Relaxed crystal structures

BaPt4As6 (C2/c), relaxed in r2SCAN:
{"group": "C2/c", "cell": {"a": 8.756, "b": 8.383, "c": 12.067, "beta": 90.7}, "sites": [["Ba", "4e", 0, 0.1033, 0.25], ["Pt", "4a", 0, 0, 0], ["Pt", "4b", 0, 0.5, 0], ["Pt", "8f", 0.2141, 0.2069, 0.7502], ["As", "8f", 0.1144, 0.4785, 0.6915], ["As", "8f", 0.1318, 0.2461, 0.9457], ["As", "8f", 0.2496, 0.3724, 0.4447]]}

Ba2GeAs2 (P21/c), relaxed in r2SCAN:
{"group": "P2_1/c", "cell": {"a": 8.806, "b": 9.761, "c": 7.715, "beta": 106.1}, "sites": [["Ba", "4e", 0.0033, 0.1402, 0.2578], ["Ba", "4e", 0.4822, 0.6632, 0.1032], ["Ge", "4e", 0.3609, 0.0314, 0.975], ["As", "4e", 0.2369, 0.5996, 0.6624], ["As", "4e", 0.2441, 0.099, 0.6682]]}

SrPt4As6 (C2/c), relaxed in r2SCAN:
{"group": "C2/c", "cell": {"a": 8.64, "b": 8.373, "c": 12.044, "beta": 90.89}, "sites": [["Sr", "4e", 0, 0.0945, 0.25], ["Pt", "4a", 0, 0, 0], ["Pt", "4b", 0, 0.5, 0], ["Pt", "8f", 0.2156, 0.2097, 0.7503], ["As", "8f", 0.1159, 0.4807, 0.6917], ["As", "8f", 0.1312, 0.2462, 0.9454], ["As", "8f", 0.2485, 0.3711, 0.4436]]}

BaAs2 (Pc), relaxed in r2SCAN:
{"group": "Pc", "cell": {"a": 6.624, "b": 12.743, "c": 8.151, "beta": 127.89}, "sites": [["Ba", "2a", 0, 0.0768, 0], ["Ba", "2a", 0.2824, 0.2714, 0.5719], ["Ba", "2a", 0.5528, 0.4154, 0.1995], ["As", "2a", 0.1086, 0.4817, 0.2452], ["As", "2a", 0.4334, 0.0754, 0.9083], ["As", "2a", 0.5742, 0.1088, 0.4608], ["As", "2a", 0.7205, 0.1539, 0.252], ["As", "2a", 0.8518, 0.3446, 0.9949], ["As", "2a", 0.9107, 0.3516, 0.716]]}

BaZn2As2 (P-3m1), relaxed in r2SCAN:
{"group": "P-3m1", "cell": {"a": 4.281, "c": 7.586}, "sites": [["Ba", "1a", 0, 0, 0], ["Zn", "2d", "1/3", "2/3", 0.3753], ["As", "2d", "1/3", "2/3", 0.7156]]}
